Relaxed structures from a DFT study of the gas-phase oxidative addition Ir(C2H4)Cp + CH3OH → IrH(C2H4)(CH3O)Cp

They can include metastable forms and fragments. Learned potentials proposed many of the starting structures.

A free molecule (8 C, 13 H, 1 Ir and 1 O atoms, singlet), relaxed in ωB97X-D3(BJ):
23
pbc="F F F"
Ir 0.174 -0.177 0.071
C 0.398 -2.304 0.001
H 1.112 -2.672 0.743
H 0.583 -2.626 -1.026
C -0.925 -1.977 0.379
H -1.232 -2.077 1.425
H -1.722 -2.022 -0.368
C -0.317 0.46 -2.727
H -0.313 1.542 -2.472
H -0.975 0.336 -3.609
H 0.717 0.201 -3.041
O -0.794 -0.347 -1.696
C -0.908 0.923 1.763
H -1.886 0.655 2.159
C -0.659 1.839 0.716
H -1.419 2.365 0.14
C 0.754 1.894 0.475
H 1.255 2.542 -0.242
C 1.391 1.006 1.424
H 2.462 0.851 1.542
C 0.363 0.383 2.19
H 0.516 -0.336 2.995
H 1.425 -0.458 -0.843

The reactants' complex (8 C, 13 H, 1 Ir and 1 O atoms, singlet), relaxed in ωB97X-D3(BJ):
23
pbc="F F F"
Ir 0.285 0.076 -0.138
C -0.129 0.59 -2.101
H -0.551 -0.197 -2.751
H 0.657 1.147 -2.624
C -1.024 1.294 -1.188
H -2.088 1.011 -1.18
H -0.892 2.373 -1.039
C 1.034 -0.271 1.956
H 0.485 -0.761 2.76
C 1.937 -0.931 1.03
H 2.164 -1.996 1.016
C 2.473 0.046 0.162
H 3.194 -0.127 -0.636
C 1.856 1.318 0.495
H 2.101 2.281 0.048
C 1.023 1.113 1.667
H 0.471 1.882 2.205
C -2.368 -1.479 0.374
H -2.011 -1.649 1.397
H -2.872 -0.503 0.327
H -3.059 -2.287 0.084
O -1.208 -1.5 -0.468
H -1.475 -1.431 -1.394
